Relaxed structures from a DFT study of these cases:
- C on O's site with added F near the interface of amorphous Al2O3 on amorphous InGaZnO4
- C on O's site near the interface of amorphous Al2O3 on amorphous InGaZnO4

They can include metastable forms and reference structures, such as a clean host or a free molecule. Learned potentials proposed many of the starting structures, and made any amorphous part.

A periodic cell (Al52CGa20In20O157Zn20, charge -2), relaxed in HSE06:
270
Lattice="11 0 0 0 11 0 0 0 25.6374" pbc="T T T"
O 7.593 9.471 0.242
O 0.276 9.91 0.248
Ga 8.316 3.735 0.281
In 2.603 3.945 0.482
Zn 6.848 0.219 0.576
Zn 3.623 0.516 0.672
O 5.732 7.199 0.659
O 9.005 5.311 1.048
Ga 5.707 5.308 1.075
In 10.971 6.124 1.129
In 3.602 7.519 1.064
O 1.403 7.695 1.104
In 9.419 9.072 1.09
O 5.864 3.223 1.168
O 3.853 5.4 1.281
O 3.358 9.746 1.548
O 3.077 2.204 1.605
O 9.074 2.67 1.599
Zn 10.982 2.868 1.619
O 0.414 0.948 1.734
Zn 1.491 9.625 1.823
O 5.606 0.308 2.114
O 0.915 4.453 2.177
Ga 5.82 2.062 2.539
O 9.698 7.489 2.526
O 8.878 10.481 2.608
O 6.412 5.557 2.863
Zn 8.467 5.743 2.902
Ga 10.445 0.273 3.127
O 4.375 7.702 3.074
Ga 2.891 1.982 3.399
In 4.385 9.879 3.394
Zn 8.838 2.787 3.515
O 0.471 9.683 3.499
O 1.157 6.692 3.689
O 7.168 1.898 3.781
O 4.638 2.631 3.869
Ga 1.381 4.836 3.946
Ga 10.814 7.919 3.945
Zn 5.044 4.653 4.002
O 2.964 0.294 4.058
O 9.25 4.501 4.237
O 1.689 2.951 4.34
Zn 2.979 7.079 4.283
In 6.103 7.353 4.287
O 6.185 9.423 4.292
In 7.619 10.892 4.372
O 10.1 1.457 4.465
O 3.237 5.129 4.545
Zn 1.709 10.111 5.001
O 7.941 6.913 5.079
O 3.081 8.792 5.141
Ga 5.7 2.325 5.513
O 6.2 4.12 5.519
Zn 0.092 2.812 5.613
O 10.691 8.025 5.731
O 0.822 4.815 5.82
O 8.915 10.116 5.795
O 6.627 0.857 6.035
In 8.259 4.984 5.96
O 5.086 6.783 6.064
In 2.755 3.922 6.302
O 4.108 2.223 6.539
Zn 0.32 6.445 6.703
In 8.759 8.192 6.699
O 0.981 10.633 6.728
In 9.944 0.432 7.006
In 3.947 8.232 6.959
Zn 2.74 0.832 7.099
O 1.45 2.459 7.142
O 9.697 2.539 7.081
Zn 5.619 5.33 7.345
O 4.206 10.318 7.338
O 9.448 6.201 7.373
O 1.818 7.554 7.59
O 7.425 4.405 7.781
O 7.036 8.739 7.814
In 6.401 10.768 7.767
O 3.952 4.423 7.918
Ga 0.897 9.153 7.863
O 8.388 0.361 8.43
Ga 4.352 2.666 8.524
O 10.174 8.866 8.455
In 8.017 2.538 8.556
O 6.012 1.862 8.657
In 0.183 3.024 8.748
Zn 8.553 5.477 9.017
O 3.292 1.11 9.067
O 4.2 8.257 9.055
O 10.916 0.94 9.162
O 5.866 6.066 9.205
Ga 3.878 10.143 9.235
O 1.962 9.685 9.344
Zn 2.239 7.523 9.598
O 9.423 3.783 9.656
In 6.293 8.082 9.674
O 5.674 10.341 9.83
Zn 1.594 0.493 9.992
O 1.538 3.927 9.979
Ga 9.949 7.916 10.072
O 8.296 7.04 10.19
O 4.404 3.419 10.329
Ga 4.657 5.276 10.318
In 9.378 0.188 10.389
O 0.434 6.917 10.395
Zn 6.026 1.246 10.579
O 7.929 1.701 10.623
O 3.17 6.368 10.785
Ga 2.743 3.05 11.121
O 9.716 9.339 11.25
O 2.089 1.414 11.572
In 1.066 5.334 11.653
In 9.076 2.957 11.805
O 3.414 9.308 11.842
O 5.418 5.874 11.946
Zn 7.489 6.323 11.998
Ga 4.225 7.434 12.023
O 5.915 8.39 11.989
O 10.174 0.976 12.203
O 5.254 1.124 12.281
O 10.898 3.66 12.335
O 2.688 4.223 12.506
O 8.106 4.626 12.513
Zn 5.045 10.247 12.468
Ga 0.866 1.218 12.914
Ga 9.785 8.961 13.076
O 8.322 7.783 13.209
Zn 4.35 4.566 13.313
Ga 2.282 9.064 13.313
O 0.504 8.277 13.445
O 3.226 7.344 13.533
O 7.904 2.111 13.632
Ga 5.932 2.052 13.711
O 0.426 5.633 13.676
O 1.517 10.74 13.809
Ga 6.712 8.366 13.859
Al 10.976 3.988 14.134
O 6.314 10.115 14.102
Al 7.701 4.094 14.161
O 0.616 2.289 14.367
C 5.729 3.799 14.387
O 9.535 10.084 14.516
Al 0.54 6.996 14.706
In 9.317 1.2 14.884
O 9.361 3.727 14.933
O 7.538 5.654 15.131
O 3.045 9.232 15.116
O 5.703 7.552 15.236
O 5.308 1.302 15.371
Al 3.596 7.496 15.363
Al 5.741 5.406 15.538
O 4.011 5.755 15.497
Al 1.879 10.467 15.566
O 10.12 7.332 15.682
Al 6.237 10.887 15.689
O 2.991 3.389 15.786
O 1.879 6.802 15.775
O 0.625 4.247 15.983
Al 9.764 9.085 16.003
Al 1.363 2.528 16.069
Al 2.439 5.061 16.083
Al 4.718 2.894 16.16
Al 8.544 6.603 16.238
O 7.863 0.38 16.257
O 2.183 1.003 16.257
O 8.103 8.426 16.306
O 0.414 9.745 16.361
O 10.496 1.907 16.622
Al 9.785 3.622 16.748
O 5.521 9.746 16.814
Al 6.445 8.186 16.944
O 5.673 4.267 17.013
O 8.044 2.93 17.305
O 9.026 5.212 17.288
O 3.934 7.725 17.325
O 6.92 6.477 17.448
Al 7.266 4.503 17.666
O 2.71 10.252 17.735
Al 7.892 1.256 17.794
O 4.349 2.019 17.783
Al 4.156 9.372 17.847
O 2.445 5.238 17.858
Al 2.738 1.161 18.029
O 1.554 2.6 18.053
Al 0.962 9.646 18.065
Al 2.703 6.903 18.317
O 6.485 0.592 18.633
Al 10.893 1.817 18.624
O 10.375 3.574 18.552
O 1.372 8.016 18.571
O 10.178 9.136 18.584
Al 1.162 4.319 18.705
O 6.713 8.554 18.745
O 9.283 0.911 18.816
O 0.767 0.205 18.884
O 0.168 5.798 19.031
Al 9.481 5.111 19.248
Al 7.263 6.89 19.212
Al 10.722 7.511 19.318
Al 5.133 1.626 19.36
O 7.521 4.821 19.405
O 8.991 6.909 19.426
O 4.544 9.422 19.64
Al 9.505 10.377 19.65
O 3.393 0.994 19.792
Al 6.382 10.049 19.765
O 3.469 6.777 19.922
O 5.992 2.882 20.414
O 1.945 4.246 20.365
O 5.973 6.466 20.382
O 0.478 1.959 20.46
O 8 10.2 20.484
Al 0.943 0.239 20.731
Al 4.844 7.837 20.716
Al 6.19 4.695 20.774
O 5.581 0.444 20.856
O 2.099 9.849 20.882
Al 3.773 10.607 20.875
O 9.794 4.737 20.975
Al 2.975 5.524 21.05
O 0.13 7.566 21.048
O 10.418 10.422 21.125
Al 1.338 3.022 21.49
O 6.178 8.863 21.486
O 4.4 4.636 21.652
Al 6.596 1.738 21.757
Al 0.071 5.83 21.799
Al 1.694 8.225 21.782
O 3.61 8.218 22.012
O 1.83 6.304 22.14
Al 7.615 9.656 22.106
O 8.269 2.374 22.221
O 7.209 4.89 22.313
Al 8.885 4.212 22.393
O 2.726 2.463 22.509
O 0.993 0.512 22.561
O 0.476 3.993 22.645
O 3.878 10.959 22.709
Al 4.163 3.406 22.898
Al 10.611 10.265 22.889
O 7.035 0.148 22.991
O 9.058 9.092 22.991
O 5.641 2.46 23.093
O 9.821 5.97 23.102
Al 2.484 0.857 23.309
O 0.785 8.898 23.294
Al 4.164 7.931 23.631
Al 5.373 10.844 23.65
Al 6.601 5.774 23.721
O 5.061 6.477 23.663
Al 8.673 1.698 23.826
Al 9.297 7.486 23.762
O 9.982 0.53 24.188
O 9.323 3.54 24.183
O 7.607 7.173 24.202
O 5.381 9.158 24.244
Al 0.112 3.915 24.32
O 4.083 3.508 24.667
O 2.846 8.057 24.76
O 2.172 0.523 24.972
Al 5.728 2.671 24.99
Al 1.059 8.407 25.014
O 5.191 0.842 25.113
O 6.709 4.617 25.101
O 7.503 1.965 25.153
O 1.019 5.109 25.219
O 10.275 7.681 25.234
Al 6.569 8.227 25.186
O 0.577 2.555 25.333
Al 0.46 0.734 25.498

A periodic cell (Al52Ga20In20O158Zn20), relaxed in r2SCAN:
270
Lattice="11 0 0 0 11 0 0 0 25.6374" pbc="T T T"
O 7.646 9.481 0.269
O 0.343 9.944 0.314
Ga 8.32 3.762 0.352
In 2.611 3.952 0.481
Zn 6.963 0.249 0.649
Zn 3.64 0.503 0.701
O 5.76 7.177 0.699
Ga 5.738 5.281 1.087
O 8.991 5.336 1.146
In 10.964 6.166 1.12
In 3.599 7.489 1.143
O 1.422 7.723 1.143
In 9.477 9.1 1.144
O 5.94 3.21 1.188
O 3.887 5.363 1.329
O 3.127 2.203 1.583
O 9.116 2.656 1.618
O 3.429 9.757 1.574
Zn 0.015 2.919 1.705
O 0.46 1.007 1.829
Zn 1.563 9.628 1.91
O 5.798 0.282 2.248
O 0.945 4.538 2.157
Ga 5.841 2.074 2.58
O 9.783 7.512 2.594
O 8.922 10.554 2.592
O 6.452 5.457 2.878
Zn 8.583 5.765 3.057
O 4.32 7.66 3.135
Ga 10.492 0.276 3.217
Ga 2.832 1.995 3.365
Zn 8.814 2.793 3.507
In 4.423 9.863 3.462
O 0.557 9.727 3.587
O 4.587 2.675 3.835
O 1.312 6.811 3.78
O 7.167 1.976 3.88
Ga 1.459 4.946 3.898
O 2.968 0.31 4.012
Zn 5.019 4.644 3.983
Ga 10.914 7.97 4.011
In 6.167 7.238 4.134
O 6.256 9.265 4.22
O 1.634 3.012 4.266
O 9.348 4.42 4.324
In 7.505 10.884 4.263
O 10.074 1.41 4.599
O 3.265 5.146 4.607
Zn 3.091 7.136 4.594
O 7.998 6.789 5.022
Zn 1.841 10.194 5.128
O 3.292 8.92 5.309
Ga 5.532 2.309 5.479
Zn 10.891 3.042 5.459
O 6.202 4.056 5.588
O 5.994 0.58 5.701
O 8.835 10.112 5.684
O 0.767 4.874 5.752
O 10.718 8.063 5.803
O 5.122 6.777 5.977
In 8.314 4.878 6.096
In 2.573 3.905 6.269
O 3.972 2.392 6.583
In 8.692 8.219 6.604
Zn 0.281 6.423 6.75
In 9.866 0.555 6.788
O 0.898 10.58 6.77
O 1.183 2.385 7.003
O 9.453 2.898 6.968
In 4.585 8.502 6.955
Zn 5.561 5.261 7.101
Zn 2.45 0.831 7.427
O 9.419 6.235 7.363
O 6.679 8.931 7.603
In 6.046 0.063 7.694
O 1.787 7.343 7.656
O 3.95 10.403 7.692
Ga 0.875 8.974 7.812
O 3.786 4.783 7.901
O 8.072 0.68 7.962
O 7.23 4.768 8.006
Ga 4.251 2.969 8.447
O 10.077 8.867 8.395
O 5.864 2.055 8.464
In 7.839 2.77 8.522
In 0.008 2.92 8.654
Zn 3.01 6.473 8.914
O 3.039 1.676 9.098
O 10.43 0.898 9.152
Zn 8.911 5.625 9.158
O 4.434 8.056 9.162
O 1.772 9.702 9.3
Ga 3.602 9.783 9.56
O 9.351 3.775 9.658
O 1.442 3.913 9.759
In 6.605 8.759 9.829
In 8.587 10.899 9.937
O 5.277 10.605 10.012
O 8.124 7.236 10.115
Ga 9.894 8.04 10.065
O 4.539 3.342 10.316
O 10.719 6.452 10.257
Zn 0.661 10.881 10.287
Zn 5.685 1.619 10.525
O 7.684 1.779 10.602
Ga 2.511 2.619 10.621
O 3.012 6.193 10.848
O 10.227 9.525 11.203
O 1.584 1.197 11.37
Ga 4.321 4.753 11.449
In 1.002 5.277 11.386
O 5.522 6.1 11.612
O 3.307 9.335 11.587
In 9.084 2.921 11.66
Zn 7.522 6.388 11.842
Ga 4.206 7.493 11.782
O 5.83 8.599 12.024
O 2.766 3.849 12.104
Zn 4.987 10.365 12.157
O 4.912 1.235 12.314
O 10.907 3.64 12.255
O 8.232 4.708 12.366
O 9.948 1.188 12.831
Ga 0.783 1.243 12.993
O 8.324 7.949 13.03
Ga 9.884 9.035 12.977
Ga 2.329 9.128 13.232
O 5.103 3.736 13.316
O 3.359 7.48 13.42
O 0.595 8.287 13.359
Ga 5.89 1.962 13.618
O 0.819 5.564 13.566
Ga 6.726 8.593 13.724
O 7.633 2.419 13.801
O 1.548 10.79 13.841
Zn 3.093 3.378 13.87
Al 0.107 4.021 14.011
Al 7.906 4.254 14.021
O 6.038 4.603 14.003
O 6.364 10.369 14.069
O 1.224 2.576 14.227
O 9.552 10.017 14.498
Al 0.677 6.978 14.551
In 9.181 1.144 14.78
O 9.515 3.827 14.806
O 7.644 5.691 15.071
O 3.148 9.306 15.05
O 5.822 7.662 15.168
Al 3.662 7.566 15.268
O 5.342 1.569 15.382
Al 5.832 5.701 15.532
O 4.085 5.81 15.46
O 10.223 7.275 15.505
Al 1.965 10.483 15.6
Al 6.201 0.014 15.692
O 1.955 6.888 15.711
O 3.147 3.462 15.782
Al 9.895 9.028 15.918
O 0.747 4.298 16.006
Al 1.356 2.533 16.112
Al 2.485 5.192 16.1
O 7.838 0.423 16.244
Al 8.689 6.604 16.156
O 2.276 1.052 16.275
O 10.564 1.944 16.349
O 8.268 8.377 16.378
O 0.49 9.731 16.367
Al 4.683 2.842 16.479
Al 9.844 3.626 16.663
O 5.815 4.182 16.68
O 5.564 9.806 16.78
Al 6.557 8.257 16.899
O 8.119 2.915 17.23
O 9.055 5.212 17.215
O 6.817 6.443 17.338
O 3.998 7.737 17.299
Al 7.325 4.489 17.56
O 2.771 10.23 17.696
Al 7.936 1.262 17.805
O 2.541 5.265 17.863
Al 4.232 9.367 17.854
O 4.318 2.024 17.958
O 1.574 2.629 18.041
Al 1.014 9.633 18.087
Al 2.664 1.087 18.151
Al 2.798 6.937 18.348
O 10.383 3.554 18.493
O 6.516 0.611 18.639
O 1.428 7.996 18.564
Al 10.942 1.853 18.74
Al 1.202 4.359 18.686
O 6.768 8.558 18.695
O 10.275 9.163 18.652
O 0.923 0.271 18.846
O 9.374 0.894 18.767
O 0.174 5.796 18.944
Al 7.26 6.859 19.145
Al 9.498 5.103 19.223
O 7.52 4.797 19.308
O 8.999 6.899 19.342
Al 10.757 7.501 19.317
Al 5.159 1.574 19.498
O 4.587 9.397 19.644
Al 9.528 10.374 19.686
Al 6.418 10.015 19.793
O 3.376 0.94 19.894
O 3.512 6.777 19.959
O 6.006 6.439 20.344
O 1.949 4.264 20.364
O 0.51 1.97 20.482
O 6.058 2.848 20.461
O 8.028 10.233 20.508
Al 1.03 0.24 20.754
Al 6.224 4.673 20.784
Al 4.891 7.804 20.758
O 5.609 0.401 20.88
O 2.114 9.796 20.871
O 9.816 4.748 20.952
O 0.16 7.532 21.045
Al 3.801 10.524 20.956
Al 3.008 5.514 21.076
O 10.476 10.463 21.127
Al 1.369 3.039 21.523
O 6.25 8.823 21.453
O 4.44 4.612 21.632
Al 6.66 1.695 21.837
Al 0.098 5.828 21.836
Al 1.719 8.214 21.816
O 3.665 8.26 22.039
Al 7.644 9.65 22.138
O 1.872 6.303 22.171
O 8.334 2.365 22.268
O 7.249 4.893 22.304
Al 8.932 4.227 22.41
O 2.761 2.5 22.534
O 1.069 0.527 22.556
O 0.464 3.997 22.657
O 3.915 10.958 22.765
Al 4.216 3.422 22.93
Al 10.663 10.297 22.912
O 7.023 0.123 23.003
O 9.108 9.112 22.996
O 5.681 2.454 23.128
O 9.826 5.982 23.105
Al 2.534 0.892 23.349
O 0.826 8.915 23.313
O 5.075 6.439 23.616
Al 6.636 5.776 23.727
Al 4.195 7.908 23.672
Al 5.398 10.822 23.74
Al 9.317 7.505 23.785
Al 8.778 1.759 23.898
O 10.064 0.559 24.222
O 9.359 3.572 24.233
O 7.625 7.186 24.219
O 5.423 9.125 24.274
Al 0.144 3.938 24.358
O 4.128 3.512 24.694
O 2.878 8.044 24.794
O 2.202 0.549 25.001
Al 5.77 2.656 25.025
O 6.744 4.613 25.103
Al 1.105 8.439 25.054
O 5.237 0.831 25.193
O 7.554 1.954 25.181
O 1.044 5.171 25.196
O 10.303 7.714 25.249
Al 6.613 8.229 25.255
O 0.628 2.597 25.393
Al 0.512 0.765 25.585

A periodic cell (Al52CFGa20In20O157Zn20, charge +4, net moment 1 μB), relaxed in r2SCAN:
271
Lattice="11 0 0 0 11 0 0 0 25.6374" pbc="T T T"
Ga 8.245 3.73 0.116
O 7.566 9.469 0.238
O 0.268 9.909 0.247
In 2.601 3.975 0.492
Zn 6.837 0.171 0.714
Zn 3.506 0.555 0.681
O 5.714 7.196 0.669
In 9.409 9.092 1.046
Ga 5.696 5.315 1.083
In 3.601 7.536 1.081
O 5.825 3.233 1.172
O 8.993 5.203 1.187
In 0.009 6.154 1.22
O 1.416 7.732 1.155
O 3.847 5.4 1.351
Zn 0.078 2.892 1.612
O 9.117 2.997 1.634
O 3.344 9.846 1.632
O 0.298 0.98 1.714
O 3.036 2.215 1.664
Zn 1.468 9.652 1.821
O 0.934 4.471 2.235
O 5.809 0.294 2.408
O 9.647 7.519 2.537
O 8.776 10.615 2.466
Ga 5.813 2.136 2.574
O 6.411 5.563 2.878
Zn 8.445 5.842 3.042
Ga 10.354 0.286 3.106
O 4.316 7.72 3.101
Ga 2.868 2.031 3.462
O 0.403 9.734 3.491
In 4.28 9.896 3.513
Zn 8.88 2.891 3.572
O 1.049 6.717 3.727
O 7.19 2.104 3.809
O 4.621 2.703 3.911
Zn 4.997 4.714 3.96
Ga 1.349 4.879 4.002
Ga 10.74 7.99 3.969
In 7.37 10.909 4.119
O 2.947 0.394 4.246
Zn 2.87 7.141 4.24
O 9.404 4.556 4.301
In 6.035 7.337 4.303
O 1.696 3.015 4.444
O 10.127 1.49 4.488
O 6.016 9.396 4.533
O 3.228 5.216 4.587
O 7.947 6.885 4.98
Zn 1.605 10.191 5.008
O 2.957 8.835 5.144
Ga 5.766 2.43 5.485
O 8.788 10.062 5.453
O 6.193 4.244 5.56
Zn 0.134 2.969 5.682
O 10.69 8.153 5.78
O 6.623 0.902 5.935
O 0.869 4.896 5.931
In 8.309 4.995 5.981
O 5.102 6.831 6.168
In 2.816 4.017 6.333
In 9.786 0.536 6.465
O 4.193 2.339 6.631
In 8.684 8.238 6.553
Zn 0.311 6.538 6.706
O 0.872 10.776 6.725
In 3.877 8.284 6.928
Zn 2.753 0.896 7.056
O 9.781 2.601 7.075
O 1.576 2.523 7.24
Zn 5.727 5.376 7.323
O 9.431 6.306 7.369
O 4.139 10.392 7.353
O 1.766 7.661 7.605
In 6.387 10.769 7.618
O 7.03 8.758 7.737
O 7.466 4.421 7.833
Ga 0.842 9.283 7.827
O 3.988 4.539 8.036
O 8.454 0.395 8.125
In 8.109 2.535 8.519
Ga 4.473 2.594 8.531
O 10.141 9.093 8.556
O 6.119 1.775 8.659
In 0.308 2.984 8.812
Zn 8.641 5.491 9.006
O 4.149 8.257 9.092
Ga 3.903 10.194 9.242
O 3.361 1.143 9.263
O 1.963 9.713 9.348
O 5.874 6.035 9.363
O 10.975 1.117 9.625
Zn 2.251 7.624 9.579
In 6.3 8.066 9.579
O 9.546 3.822 9.668
Ga 4.318 5.207 9.797
O 5.749 10.242 9.787
Ga 9.998 7.967 10.035
In 9.367 10.924 9.953
O 8.36 7.109 10.099
Zn 1.615 0.391 10.186
O 1.787 3.808 10.176
O 4.544 3.416 10.287
O 0.479 6.93 10.262
Zn 6.194 1.043 10.549
O 8.096 1.516 10.564
O 3.203 6.295 10.853
Ga 3.048 2.713 11.13
O 9.835 9.384 11.263
In 0.916 5.281 11.389
In 9.145 2.882 11.72
O 2.135 1.292 11.77
Zn 7.699 6.471 11.869
Ga 4.155 7.575 11.904
O 5.986 7.762 11.924
O 3.417 9.344 11.921
O 5.21 1.238 12.139
O 10.837 3.839 12.338
O 8.124 4.707 12.285
O 3.588 3.754 12.735
O 10.049 1.2 12.834
Zn 4.689 10.538 12.797
C 4.91 3.941 12.956
O 5.318 5.102 12.957
Ga 0.885 1.217 13.127
Ga 9.815 8.959 13.07
O 8.345 7.797 13.19
O 0.521 8.13 13.338
Ga 2.188 9.073 13.366
Ga 5.862 2.279 13.512
O 3.329 7.298 13.502
O 1.104 5.517 13.603
O 7.702 2.54 13.692
Zn 3.115 5.4 13.696
Ga 6.681 8.376 13.743
O 6.36 10.151 13.883
O 1.412 10.677 13.939
Al 8.059 4.299 13.98
Al 0.205 4.014 14.117
O 1.197 2.587 14.25
O 9.547 9.964 14.541
F 4.189 0.032 14.65
Al 0.651 6.914 14.659
In 9.137 1.062 14.782
O 9.57 4.028 14.806
O 7.393 5.596 14.977
O 2.868 9.057 15.126
O 5.707 7.655 15.226
O 5.566 1.835 15.296
Al 5.898 0.018 15.451
O 4.082 5.721 15.457
O 10.154 7.169 15.512
Al 3.625 7.516 15.472
Al 1.934 10.425 15.707
O 1.942 6.721 15.787
O 3.073 3.44 15.888
Al 5.808 5.817 15.87
Al 9.857 8.963 15.978
O 7.641 0.31 16.093
Al 1.399 2.525 16.07
O 0.694 4.287 16.056
Al 8.56 6.515 16.108
O 2.182 1.006 16.329
O 10.498 1.935 16.256
Al 2.428 5.041 16.274
O 8.222 8.315 16.31
Al 4.62 2.836 16.44
O 0.433 9.652 16.408
Al 9.815 3.585 16.661
O 5.76 4.202 16.747
O 5.467 9.82 16.732
Al 6.567 8.389 16.915
O 8.072 2.76 17.16
O 8.887 5.12 17.162
O 6.734 6.528 17.302
O 3.945 7.684 17.349
Al 7.298 4.249 17.617
Al 7.838 1.093 17.687
O 2.704 10.159 17.671
O 4.293 1.932 17.896
Al 4.195 9.354 17.875
O 2.514 5.223 17.997
O 1.49 2.597 18.073
Al 0.95 9.579 18.126
Al 2.604 1.06 18.151
Al 2.74 6.904 18.437
O 10.267 3.491 18.491
O 1.363 7.941 18.589
O 10.191 9.085 18.63
O 6.464 0.539 18.66
O 9.305 0.781 18.661
Al 10.858 1.796 18.733
Al 1.127 4.301 18.74
O 6.771 8.596 18.695
O 0.865 0.226 18.855
O 0.074 5.728 18.896
Al 7.201 6.86 19.112
O 7.449 4.732 19.303
Al 9.417 5.04 19.256
O 8.925 6.833 19.331
Al 10.683 7.431 19.304
Al 5.095 1.516 19.462
O 4.56 9.369 19.655
Al 9.457 10.311 19.66
Al 6.382 10.016 19.824
O 3.357 0.875 19.875
O 3.462 6.766 20.03
O 5.957 6.432 20.309
O 5.943 2.848 20.416
O 1.858 4.259 20.414
O 0.423 1.933 20.49
O 7.986 10.226 20.547
Al 0.949 0.204 20.749
Al 6.146 4.667 20.762
Al 4.853 7.787 20.783
O 5.593 0.392 20.93
O 2.036 9.767 20.853
O 9.761 4.679 20.97
O 0.121 7.456 21.018
Al 3.727 10.455 20.977
Al 2.949 5.486 21.126
O 10.415 10.395 21.099
Al 1.282 3.003 21.534
O 6.21 8.804 21.486
Al 6.563 1.75 21.748
O 4.39 4.589 21.664
Al 0.068 5.777 21.848
Al 1.658 8.172 21.789
O 3.619 8.33 22.02
O 1.844 6.309 22.22
Al 7.618 9.604 22.152
O 8.223 2.32 22.26
O 7.172 4.854 22.285
Al 8.852 4.162 22.415
O 2.69 2.448 22.514
O 0.985 0.469 22.563
O 0.458 4.01 22.676
O 3.865 10.95 22.779
Al 4.139 3.361 22.915
Al 10.603 10.219 22.876
O 9.069 9.058 23.003
O 7.096 0.112 23.121
O 5.593 2.352 23.137
O 9.807 5.972 23.094
Al 2.457 0.855 23.33
O 0.759 8.849 23.294
O 5.039 6.506 23.586
Al 4.146 7.968 23.642
Al 6.573 5.782 23.68
Al 5.359 10.871 23.739
Al 8.449 1.371 23.773
Al 9.295 7.459 23.782
O 9.932 0.461 24.179
O 9.283 3.671 24.19
O 7.597 7.152 24.22
O 5.378 9.165 24.257
Al 0.058 3.96 24.35
O 4.058 3.478 24.686
O 2.842 8.084 24.791
O 2.112 0.546 24.989
Al 5.679 2.634 25.038
Al 1.052 8.393 25.022
O 6.662 4.633 25.086
O 7.503 1.95 25.203
Al 6.556 8.217 25.189
O 5.186 0.812 25.262
O 0.51 2.564 25.325
O 0.993 5.133 25.272
O 10.265 7.634 25.279
Al 0.379 0.741 25.464
